Relaxed structures from a DFT study of a free-standing (101) film of 5 cation layers cut from tetragonal (P42/nmc) HfO2; indexed on a 3.6 × 3.6 × 5.2 Å cell, bare

They can include metastable forms, forms that only their symmetry keeps from distorting, and reference structures, such as a clean host or a free molecule. Many lattices were held, and may come from another functional. Learned potentials proposed many of the starting structures, and made any amorphous part.

A film (20 Hf and 40 O atoms), relaxed in r2SCAN+rVV10:
60
Lattice="7.1306 0 0 3.5653 6.2695 0 0 0 27.3" pbc="T T F"
O 3.564 0.245 6.98
O 7.128 0.245 6.98
O 5.349 3.673 7.163
O 8.913 3.672 7.164
Hf 3.566 4.618 7.798
Hf 7.131 4.618 7.798
Hf 1.784 1.398 7.897
Hf 5.35 1.395 7.896
O 3.567 2.297 8.474
O 7.131 2.297 8.476
O 5.346 5.787 8.704
O 8.912 5.787 8.704
O 3.565 4.419 9.865
O 7.13 4.42 9.865
O 1.784 1.634 10.099
O 5.349 1.632 10.1
Hf 3.567 2.531 10.694
Hf 7.132 2.532 10.695
Hf 5.349 5.628 10.755
Hf 8.914 5.628 10.756
O 3.566 0.241 11.334
O 7.132 0.242 11.333
O 5.349 3.739 11.585
O 8.913 3.739 11.585
O 3.567 2.346 12.78
O 7.131 2.345 12.781
O 5.349 5.864 13.057
O 8.915 5.865 13.056
Hf 3.567 0.475 13.639
Hf 7.132 0.474 13.639
Hf 5.35 3.575 13.663
Hf 8.915 3.575 13.663
O 3.567 4.454 14.246
O 7.133 4.455 14.245
O 1.784 1.704 14.52
O 5.348 1.704 14.521
O 3.565 0.31 15.717
O 7.132 0.311 15.716
O 5.35 3.808 15.967
O 8.915 3.807 15.969
Hf 3.567 4.691 16.546
Hf 7.133 4.691 16.546
Hf 1.785 1.518 16.607
Hf 5.35 1.518 16.607
O 3.568 2.417 17.202
O 7.132 2.416 17.202
O 5.347 5.899 17.436
O 8.914 5.899 17.435
O 3.565 4.532 18.598
O 7.132 4.533 18.597
O 1.785 1.752 18.826
O 5.35 1.75 18.827
Hf 3.569 2.653 19.404
Hf 7.134 2.653 19.404
Hf 5.349 5.701 19.503
Hf 8.914 5.7 19.502
O 3.566 0.377 20.137
O 7.133 0.377 20.137
O 5.348 3.803 20.319
O 8.912 3.803 20.32

A film (20 Hf and 40 O atoms), relaxed in r2SCAN+rVV10:
60
Lattice="7.1306 0 0 3.5653 6.2695 0 0 0 27.9" pbc="T T F"
O 7.651 5.96 6.978
O 7.125 0.294 7.073
O 5.126 3.476 7.192
O 8.901 3.451 7.605
Hf 5.216 1.1 7.857
Hf 6.888 4.363 7.935
Hf 3.54 4.61 7.983
Hf 1.447 1.434 8.186
O 5.335 5.687 8.644
O 6.808 2.31 8.745
O 3.488 1.63 8.774
O 9.358 5.876 9.13
O 4.004 3.975 9.874
O 7.134 4.542 9.953
O 1.46 1.429 10.255
Hf 5.217 5.507 10.8
O 5.294 1.561 10.913
Hf 3.324 2.312 10.884
Hf 6.996 2.657 10.991
Hf 8.673 5.718 11.089
O 3.245 0.282 11.635
O 8.892 3.695 11.566
O 3.521 5.882 11.762
O 5.784 3.967 12.045
O 7.589 1.988 12.847
O 3.564 2.547 12.922
O 8.616 5.73 13.231
Hf 8.808 3.526 13.761
Hf 6.894 0.337 13.868
O 5.316 5.863 13.88
Hf 3.459 0.673 13.959
Hf 5.116 3.751 14.029
O 5.351 1.735 14.524
O 3.276 4.573 14.585
O 7.095 3.926 14.697
O 2.234 1.985 15.023
O 4.054 0.043 15.818
O 7.12 0.578 15.905
O 5.063 3.735 16.178
Hf 5.266 1.573 16.706
O 8.904 3.888 16.816
Hf 6.908 4.65 16.793
Hf 1.556 1.755 17.019
Hf 3.495 4.952 16.951
O 5.378 6.014 17.465
O 6.854 2.616 17.569
O 3.546 1.976 17.682
O 5.813 0.025 17.988
O 4.062 4.326 18.794
O 7.21 4.883 18.792
O 1.516 1.74 19.154
Hf 3.373 2.57 19.699
O 5.387 1.948 19.792
Hf 7.094 3.129 19.81
Hf 5.296 5.811 19.82
Hf 8.864 6.062 19.94
O 3.432 0.617 20.502
O 8.998 3.914 20.458
O 7.128 0.034 20.666
O 5.929 4.294 20.922
